Relaxed structures: I41/amd Sn(101) on Pm-3m Ba3SnO(111)

8 cells of Sn(101) on 3 of Ba3SnO(111), with [12-1] along [1-21]; the film is strained by +0.2% and −1.2% in the plane and +0.7% along its normal. The learned potential PET-MAD placed the film on the substrate, for up to three pairs of terminations. DFT then relaxed up to 6 Å on each side of the interface, with the rest of the substrate held and the rest of the film rigid, and the same atoms of each slab alone.

The slab of Pm-3m Ba3SnO(111) alone (36 Ba, 12 O and 12 Sn atoms), relaxed in r2SCAN+rVV10:
60
Lattice="0 13.3197 0 -11.5352 -6.6598 0 0 0 24" pbc="T T F"
O -7.691 -4.439 6.893
O -3.846 2.22 6.893
O -0.001 8.88 6.893
Ba -9.614 -3.33 7.571
Ba -3.85 0 7.562
Ba -9.608 3.322 7.572
Ba -5.769 3.33 7.571
Ba -1.918 3.322 7.572
Ba -7.695 6.66 7.562
Ba -0.005 6.66 7.562
Ba -5.763 9.982 7.572
Ba -1.924 9.99 7.571
Sn -7.689 -0.007 7.989
Sn -3.844 6.653 7.989
Sn 0.001 13.313 7.989
O -7.69 4.438 9.406
O 0 4.438 9.406
O -3.845 11.098 9.406
Ba -11.532 -4.423 10.859
Ba -9.621 -1.118 10.854
Ba -5.751 -1.117 10.863
Ba -7.687 2.237 10.859
Ba -9.597 5.543 10.863
Ba -5.776 5.541 10.854
Ba -1.906 5.543 10.863
Ba -3.842 8.896 10.859
Ba -1.931 12.201 10.854
Sn -3.845 2.217 11.002
Sn -7.69 8.877 11.002
Sn 0 8.877 11.002
O -7.69 0 12.486
O 0 0 12.486
O -3.845 6.66 12.486
Ba -9.635 -5.561 13.97
Ba -7.692 -2.195 13.971
Ba -9.593 1.097 13.971
Ba -5.79 1.098 13.97
Ba -1.903 1.097 13.971
Ba -3.847 4.465 13.971
Ba -5.748 7.757 13.971
Ba -1.944 7.758 13.97
Ba -0.002 11.125 13.971
Sn -3.852 -2.218 14.315
Sn -7.697 4.442 14.315
Sn -0.007 4.442 14.315
O -11.533 2.216 15.827
O -3.842 2.216 15.827
O -7.687 8.876 15.827
Sn -7.684 -0.006 17.044
Sn -11.529 6.654 17.044
Sn -3.839 6.654 17.044
Ba -9.589 -3.346 17.127
Ba -5.799 -3.348 17.131
Ba -3.854 0.03 17.129
Ba -9.644 3.312 17.131
Ba -5.744 3.314 17.127
Ba -1.954 3.312 17.131
Ba -7.699 6.689 17.129
Ba -0.009 6.689 17.129
Ba -1.899 9.974 17.127

The strained slab of I41/amd Sn(101) alone (80 Sn atoms), relaxed in r2SCAN+rVV10:
80
Lattice="0 13.3197 0 -11.5352 -6.6598 0 0 0 25.6" pbc="T T F"
Sn -5.115 -1.315 6.744
Sn -10.875 -4.647 6.75
Sn -9.429 -0.479 6.914
Sn -6.547 7.882 6.898
Sn -0.766 11.184 6.88
Sn -3.624 2.848 6.993
Sn -2.201 7.038 7.094
Sn -7.9 3.732 7.185
Sn -6.916 0.914 7.73
Sn -11.223 1.835 7.717
Sn -1.114 4.277 7.713
Sn -5.395 5.212 7.683
Sn -9.86 6.003 7.737
Sn -4.091 9.344 7.74
Sn -8.45 -3.217 7.761
Sn -2.667 0.07 7.759
Sn -6.287 -2.012 9.501
Sn -0.522 1.319 9.494
Sn -10.646 -1.207 9.617
Sn -4.904 2.103 9.64
Sn -7.774 7.145 9.593
Sn -1.994 10.466 9.59
Sn -9.289 2.922 9.737
Sn -3.492 6.27 9.728
Sn -6.7 4.429 10.439
Sn -9.575 -3.9 10.543
Sn -3.801 -0.582 10.54
Sn -8.105 0.232 10.502
Sn -2.342 3.565 10.482
Sn -11.026 5.295 10.514
Sn -0.928 7.752 10.473
Sn -5.258 8.62 10.514
Sn -7.654 -2.796 12.539
Sn -1.887 0.533 12.539
Sn -6.212 1.366 12.539
Sn -10.538 2.198 12.539
Sn -0.445 4.696 12.539
Sn -4.771 5.528 12.539
Sn -9.096 6.361 12.539
Sn -3.329 9.691 12.539
Sn -10.881 -4.659 13.271
Sn -5.113 -1.329 13.271
Sn -9.439 -0.497 13.271
Sn -3.671 2.833 13.271
Sn -7.997 3.666 13.271
Sn -2.23 6.996 13.271
Sn -6.555 7.828 13.271
Sn -0.788 11.158 13.271
Sn -8.956 -3.55 15.354
Sn -3.188 -0.22 15.354
Sn -7.514 0.612 15.354
Sn -1.746 3.942 15.354
Sn -6.072 4.775 15.354
Sn -10.398 5.607 15.354
Sn -0.304 8.105 15.354
Sn -4.63 8.937 15.354
Sn -6.417 -2.083 16.102
Sn -10.743 -1.251 16.102
Sn -0.649 1.247 16.102
Sn -4.975 2.079 16.102
Sn -9.301 2.911 16.102
Sn -3.533 6.242 16.102
Sn -7.859 7.074 16.102
Sn -2.091 10.404 16.102
Sn -10.163 -4.255 18.101
Sn -4.396 -0.925 18.101
Sn -8.721 -0.093 18.101
Sn -2.954 3.237 18.101
Sn -7.279 4.07 18.101
Sn -1.512 7.4 18.101
Sn -5.838 8.232 18.101
Sn -0.07 11.562 18.101
Sn -7.668 -2.812 18.804
Sn -1.9 0.518 18.804
Sn -6.226 1.35 18.804
Sn -10.552 2.183 18.804
Sn -0.458 4.68 18.804
Sn -4.784 5.513 18.804
Sn -9.11 6.345 18.804
Sn -3.342 9.675 18.804

The interface (36 Ba, 12 O and 92 Sn atoms), relaxed in r2SCAN+rVV10:
140
Lattice="0 13.3197 0 -11.5352 -6.6598 0 0 0 38.4" pbc="T T F"
Ba -7.697 -2.234 7.093
Ba -9.618 1.109 7.094
Ba -5.753 1.102 7.084
Ba -1.928 1.109 7.094
Ba -3.852 4.426 7.093
Ba -9.598 7.762 7.084
Ba -5.773 7.769 7.094
Ba -1.908 7.762 7.084
Ba -0.007 11.085 7.093
Sn -11.528 -2.224 7.167
Sn -7.683 4.436 7.167
Sn -3.838 11.096 7.167
O -3.848 2.215 8.351
O -7.693 8.875 8.351
O -0.003 8.875 8.351
Sn -11.533 -6.659 9.978
Sn -7.687 0.001 9.978
Sn -3.842 6.661 9.978
Ba -9.627 -3.326 10.211
Ba -5.743 -3.317 10.201
Ba -11.534 -0.015 10.205
Ba -3.843 -0.015 10.205
Ba -9.588 3.343 10.201
Ba -5.782 3.334 10.211
Ba -1.898 3.343 10.201
Ba -7.689 6.645 10.205
Ba -1.937 9.993 10.211
O -3.845 -2.22 11.72
O -7.69 4.44 11.72
O 0 4.44 11.72
Sn -3.891 2.221 13.122
Sn -7.683 8.881 13.138
Sn -11.523 2.223 13.156
Ba -2.042 5.506 13.209
Ba -9.57 -1.093 13.342
Ba -0.113 2.13 13.325
Ba -9.712 5.456 13.291
Ba -3.841 8.878 13.324
Ba -5.854 -1.224 13.444
Ba -7.67 2.171 13.364
Ba -1.981 -1.016 13.532
Ba -5.841 5.598 13.454
O -3.824 6.705 14.736
O -11.481 6.616 14.812
O -7.672 -0.021 14.872
Sn -0.013 4.442 15.857
Sn -7.63 4.445 16.168
Ba -9.514 7.785 16.276
Ba -1.679 7.753 16.26
Sn -3.584 11.141 16.335
Ba -5.564 1.044 16.417
Ba -3.708 4.588 16.614
Ba -9.432 1.222 16.736
Ba -11.344 4.511 16.714
Ba -5.495 7.973 16.713
Ba -8.017 -2.098 17.021
Ba -1.688 1.116 17.43
O -7.649 8.862 17.44
O -3.772 2.318 17.525
O -11.512 2.202 17.63
Sn -11.445 -2.481 18.609
Sn -5.163 -1.663 18.804
Sn -8.525 4.033 19.022
Sn -6.037 5.405 19.36
Sn -3.176 7.055 19.378
Sn -7.713 8.004 19.417
Sn -2.068 11.246 19.374
Sn -4.527 2.741 19.51
Sn -7.384 1.304 19.612
Sn -10.285 6.373 19.667
Sn -0.573 8.624 19.687
Sn -10.041 -0.2 20.031
Sn -2.214 4.436 20.356
Sn -5.059 9.174 20.357
Sn -9.254 -3.112 20.471
Sn -3.562 0.173 20.478
Sn -4.807 6.098 22.066
Sn -10.48 2.963 22.2
Sn -3.083 10.344 22.217
Sn -6.272 2.008 22.27
Sn -9.046 6.915 22.299
Sn -1.627 1.256 22.397
Sn -0.4 5.458 22.418
Sn -7.454 -2.002 22.482
Sn -10.68 -3.931 22.899
Sn -4.914 -0.645 22.934
Sn -9.371 0.262 23.036
Sn -3.669 3.458 23.049
Sn -2.308 7.635 23.047
Sn -6.516 8.449 22.983
Sn -7.97 4.287 23.083
Sn -0.709 11.843 23.094
Sn -8.863 -2.866 25.069
Sn -3.095 0.464 25.069
Sn -7.421 1.297 25.069
Sn -1.653 4.627 25.069
Sn -5.979 5.459 25.069
Sn -10.304 6.292 25.069
Sn -0.211 8.789 25.069
Sn -4.537 9.621 25.069
Sn -6.322 -1.398 25.801
Sn -10.647 -0.566 25.801
Sn -0.554 1.931 25.801
Sn -4.88 2.764 25.801
Sn -9.205 3.596 25.801
Sn -3.438 6.926 25.801
Sn -7.763 7.759 25.801
Sn -1.996 11.089 25.801
Sn -10.164 -3.619 27.884
Sn -4.396 -0.289 27.884
Sn -8.722 0.543 27.884
Sn -2.954 3.873 27.884
Sn -7.28 4.705 27.884
Sn -1.513 8.035 27.884
Sn -5.838 8.868 27.884
Sn -0.071 12.198 27.884
Sn -7.625 -2.153 28.632
Sn -1.858 1.177 28.632
Sn -6.183 2.01 28.632
Sn -10.509 2.842 28.632
Sn -0.416 5.34 28.632
Sn -4.741 6.172 28.632
Sn -9.067 7.005 28.632
Sn -3.3 10.335 28.632
Sn -11.371 -4.324 30.631
Sn -5.604 -0.994 30.631
Sn -9.93 -0.162 30.631
Sn -4.162 3.168 30.631
Sn -8.488 4.001 30.631
Sn -2.72 7.33 30.631
Sn -7.046 8.163 30.631
Sn -1.278 11.493 30.631
Sn -8.876 -2.881 31.334
Sn -3.108 0.448 31.334
Sn -7.434 1.281 31.334
Sn -1.666 4.611 31.334
Sn -5.992 5.443 31.334
Sn -10.318 6.276 31.334
Sn -0.225 8.773 31.334
Sn -4.55 9.606 31.334

The slab of Pm-3m Ba3SnO(111) alone (36 Ba, 12 O and 12 Sn atoms), relaxed in r2SCAN+rVV10:
60
Lattice="0 13.3197 0 -11.5352 -6.6598 0 0 0 24" pbc="T T F"
Ba -7.697 -2.234 6.889
Ba -9.618 1.109 6.89
Ba -5.753 1.102 6.881
Ba -1.928 1.109 6.89
Ba -3.852 4.426 6.889
Ba -9.598 7.762 6.881
Ba -5.773 7.769 6.89
Ba -1.908 7.762 6.881
Ba -0.007 11.085 6.889
Sn -11.528 -2.224 6.963
Sn -7.683 4.436 6.963
Sn -3.838 11.096 6.963
O -3.848 2.215 8.147
O -7.693 8.875 8.147
O -0.003 8.875 8.147
Sn -11.533 -6.659 9.775
Sn -7.687 0.001 9.775
Sn -3.842 6.661 9.775
Ba -9.627 -3.326 10.007
Ba -5.743 -3.317 9.997
Ba -11.534 -0.015 10.001
Ba -3.843 -0.015 10.001
Ba -9.588 3.343 9.997
Ba -5.782 3.334 10.007
Ba -1.898 3.343 9.997
Ba -7.689 6.645 10.001
Ba -1.937 9.993 10.007
O -3.845 -2.22 11.517
O -7.69 4.44 11.517
O 0 4.44 11.517
Sn -11.502 2.221 12.915
Sn -3.812 2.222 12.911
Sn -7.658 8.881 12.913
Ba -9.563 -1.17 13.137
Ba -5.721 5.497 13.138
Ba -1.873 12.15 13.139
Ba -5.697 -0.993 13.246
Ba -9.545 5.662 13.247
Ba -1.854 5.666 13.243
Ba -7.751 2.184 13.259
Ba -0.063 2.183 13.257
Ba -3.909 8.844 13.262
O -7.721 -0.046 14.669
O -3.878 6.614 14.67
O -0.032 13.273 14.67
Sn -7.743 4.333 16.017
Sn -0.053 4.334 16.014
Sn -3.896 10.993 16.018
Ba -7.629 -2.493 16.165
Ba -11.48 4.17 16.176
Ba -3.791 4.166 16.161
Ba -9.844 0.784 16.442
Ba -2.156 0.783 16.448
Ba -5.997 7.438 16.461
Ba -9.916 -5.595 16.787
Ba -6.074 1.06 16.801
Ba -2.224 7.715 16.793
O -4.029 2.01 17.122
O -7.868 8.67 17.122
O -0.18 8.669 17.123
